Relaxed structures from a DFT study of the aqueous cleavage of the Ga-Sb bond of Ga(OH)2(H2O)-SbH2 (a cluster model of GaSb) by water; 3 further explicit waters, hydrolysis

They can include metastable forms and fragments. Learned potentials proposed many of the starting structures.

The reactants' complex (1 Ga, 14 H, 7 O and 1 Sb atoms, singlet), relaxed in B3LYP-D4 in a continuum of water:
23
pbc="F F F"
O 1.411 0.04 0.197
Ga 0.109 -1.464 -0.085
O 0.013 -1.451 -1.957
O -1.511 -0.626 0.384
Sb 0.934 -3.508 1.342
O -1.178 1.855 1.257
O 1.015 0.989 2.664
O -0.639 0.886 -3.068
O 0.477 2.221 -0.961
H 1.136 0.866 -0.316
H 0.768 -1.898 -2.369
H -0.419 -0.012 -2.687
H -1.99 -1.149 1.045
H 2.106 -3.915 0.15
H -0.226 -4.541 0.603
H -1.39 0.924 0.946
H -2.013 2.241 1.559
H 1.605 1.708 2.938
H 1.402 0.339 1.152
H -1.606 0.91 -3.12
H 0.197 1.433 2.331
H 0.004 1.842 -1.744
H -0.207 2.31 -0.262

The products' complex (1 Ga, 14 H, 7 O and 1 Sb atoms, singlet), relaxed in B3LYP-D4 in a continuum of water:
23
pbc="F F F"
O 3.035 0.65 -0.083
Ga 1.29 0.735 0.477
O 0.9 2.141 1.603
O 0.559 -0.788 1.227
Sb 1.262 -2.358 -2.051
O -1.915 -1.467 0.405
O -1.767 2.592 1.716
O -2.23 1.087 -0.516
O 0.236 1.148 -1.139
H -0.992 -1.252 0.712
H 1.345 2.96 1.336
H -2.186 1.629 0.313
H 1.116 -1.562 1.051
H -0.245 -3.102 -1.69
H 1.771 -3.723 -2.965
H 1.971 -2.987 -0.618
H -1.787 -2.08 -0.335
H -0.782 2.444 1.731
H 3.159 -0.09 -0.697
H -2.264 0.148 -0.201
H -2.093 2.215 2.547
H 0.405 0.523 -1.866
H -0.786 1.136 -0.955

An intermediate (1 Ga, 14 H, 7 O and 1 Sb atoms, singlet), relaxed in B3LYP-D4 in a continuum of water:
23
pbc="F F F"
O 0.641 0.737 2.381
Ga 0.146 0.979 0.607
O 1.493 0.474 -0.545
O 1.063 -1.918 2.652
Sb -1.887 -0.746 0.122
O -0.414 2.678 0.142
O -1.667 2.166 -2.299
O 1.816 -2.253 0.035
O 0.464 0.485 -3.047
H -0.04 1.061 2.991
H 1.692 -0.479 -0.398
H 1.798 -2.056 3.268
H 0.915 -0.934 2.636
H -1.958 -2.137 1.073
H -1.939 -1.423 -1.42
H -1.008 3.052 0.811
H -1.304 2.43 -1.423
H 0.891 0.487 -2.146
H -0.966 1.578 -2.658
H 1.542 -2.206 0.985
H 1.092 -2.718 -0.41
H 1.101 0.928 -3.628
H -3.47 -0.187 0.27

A reactant or product on its own (1 Ga, 6 H, 3 O and 1 Sb atoms, singlet), relaxed in B3LYP-D4 in a continuum of water:
11
pbc="F F F"
O 2.271 0.459 0.178
Ga 0.428 0.553 -0.038
O 0.137 -1.399 -0.771
O 0.292 1.519 -1.622
Sb -1.274 0.82 1.944
H 2.508 0.065 1.03
H 0.437 -1.525 -1.69
H -0.796 -1.676 -0.758
H -0.625 1.777 -1.798
H -0.851 -0.734 2.546
H -2.528 0.141 0.98
